Relaxed point defects in VTaC2 (R-3m)

Each is one defect in a periodic cell, named by the atoms that it adds and removes. Nearby atoms may have rearranged, and its site needn't be the most stable one. Unless it was free, the lattice is the bulk crystal's, which may come from another functional.

One interstitial H atom (C24HTa12V12, net moment 0.3 μB), relaxed in r2SCAN with the lattice free:
49
Lattice="-6.1588 -1.7859 4.9567 -6.1587 5.3463 -0.004 0 -1.7748 -9.9094" pbc="T T T"
C -1.539 -0.885 -8.734
Ta -3.09 -0.002 -7.456
Ta -7.702 2.674 -7.489
Ta -6.155 0.009 -7.433
C -6.165 -1.775 -6.163
C -3.085 -1.783 -6.171
C -7.695 0.907 -6.159
C -4.619 0.906 -6.164
C -6.157 3.562 -6.161
V -1.712 -0.986 -4.984
V -7.687 -0.912 -4.957
V -4.628 -0.914 -4.967
V -9.246 1.816 -4.98
V -6.152 1.822 -5.001
C -4.626 -2.675 -3.776
C -9.233 -0.009 -3.793
C -6.16 -0.009 -3.787
C -3.083 -0.014 -3.783
C -7.703 2.674 -3.792
C -4.607 2.676 -3.786
Ta -6.155 -1.788 -2.464
Ta -10.773 0.886 -2.527
Ta -7.71 0.906 -2.513
Ta -4.613 0.898 -2.535
Ta -1.553 0.903 -2.466
Ta -6.161 3.536 -2.453
Ta -9.237 3.559 -2.497
C -7.702 -0.889 -1.202
C -4.615 -0.884 -1.199
C -1.541 -0.882 -1.208
C -9.22 1.768 -1.22
C -6.151 1.79 -1.22
C -3.088 1.785 -1.204
V -9.215 -0.004 -0.035
V -3.098 -0.001 -0.041
V -6.159 0.182 -0.035
V -10.602 2.562 -0.031
V -7.692 2.661 -0.02
V -4.612 2.653 -0.026
H -6.148 -1.794 0.104
C -6.16 -1.79 1.218
C -7.686 0.891 1.182
C -4.622 0.891 1.173
C -9.235 3.546 1.169
C -6.156 3.558 1.17
Ta -4.595 -0.877 2.496
Ta -9.224 1.769 2.473
C -10.775 2.673 3.746
V -6.159 -1.766 4.933
